Relaxed point defects in CdSc2O4 (Fd-3m)

Each is one defect in a periodic cell, named by the atoms that it adds and removes. Nearby atoms may have rearranged, and its site needn't be the most stable one. Unless it was free, the lattice is the bulk crystal's, which may come from another functional.

One interstitial Mg atom (Cd12MgO48Sc24, charge +2), loosely relaxed in r2SCAN:
85
Lattice="-8.9974 -4.4987 4.4987 -4.4987 4.4987 8.9974 -4.4987 8.9974 -4.4987" pbc="T T T"
Sc -2.26 4.507 -2.248
Sc -4.489 6.797 -2.224
O -6.591 6.911 -2.09
O -11.079 4.48 -0.11
O -4.635 6.962 -0.106
O -6.759 8.926 -0.105
Sc -2.287 2.218 -0.017
Sc -8.983 4.586 0.02
Sc -6.7 6.775 0.024
O -4.408 2.046 0.15
O -6.875 4.702 0.146
O -8.862 6.848 0.13
Cd -7.868 1.1 1.133
Cd -12.395 5.675 1.16
Cd -7.494 10.29 1.416
O -2.415 2.098 2.082
O -8.853 4.704 2.124
O -6.875 6.631 2.12
Sc -2.243 0.008 2.238
O -11.373 2.136 2.184
Sc -4.524 2.236 2.217
O -9.095 8.94 2.182
O -9.155 -0.203 2.339
O -4.412 0.076 2.311
Sc -6.739 4.512 2.258
Sc -8.972 6.776 2.289
O -6.62 2.394 2.382
O -4.632 4.303 2.392
O -13.66 4.417 2.436
O -11.083 6.907 2.415
Cd -5.704 -1.569 3.027
Cd -10.098 3.417 3.412
Cd -5.612 7.903 3.385
O -9.17 -2.173 4.297
O -11.09 -0.171 4.349
O -11.053 8.914 4.323
Sc -8.969 -0.084 4.433
O -4.61 2.152 4.401
O -6.619 4.302 4.367
O -9.098 6.971 4.35
Mg -4.625 0.079 4.511
Sc -6.799 2.235 4.474
Sc -4.504 4.379 4.508
Sc -13.492 4.581 4.532
Sc -11.215 6.796 4.511
Sc -8.957 9.088 4.49
O -6.7 0.053 4.565
O -8.858 2.04 4.596
O -11.398 4.685 4.642
O -6.857 9.225 4.623
O -13.339 6.684 4.692
O -8.805 11.182 4.654
Cd -12.399 1.084 5.581
Cd -7.921 5.589 5.593
Cd -12.321 10.16 5.587
O -8.84 0.087 6.543
O -6.932 2.091 6.586
O -4.394 4.545 6.595
O -13.374 4.732 6.64
O -11.315 6.638 6.625
O -8.864 9.184 6.584
Sc -6.771 -0.002 6.744
Sc -9.028 2.206 6.713
Sc -11.256 4.509 6.746
O -11.14 2.382 6.809
Sc -13.368 6.86 6.821
O -9.152 4.325 6.901
O -6.707 6.881 6.867
O -13.619 8.998 6.917
O -15.435 7.028 7.068
Cd -10.113 -1.154 7.83
Cd -5.678 3.335 7.885
Cd -10.083 7.919 7.9
O -9.21 2.332 8.846
Sc -11.35 2.168 8.864
O -11.153 4.295 8.852
O -13.553 7.009 8.937
Sc -9.05 4.433 8.994
O -11.412 0.044 9.12
O -13.451 1.984 9.056
Sc -15.671 6.85 9.127
O -6.954 4.59 9.159
O -11.598 2.024 10.928
Sc -13.647 2.17 11.163
Sc -11.272 0.012 11.251
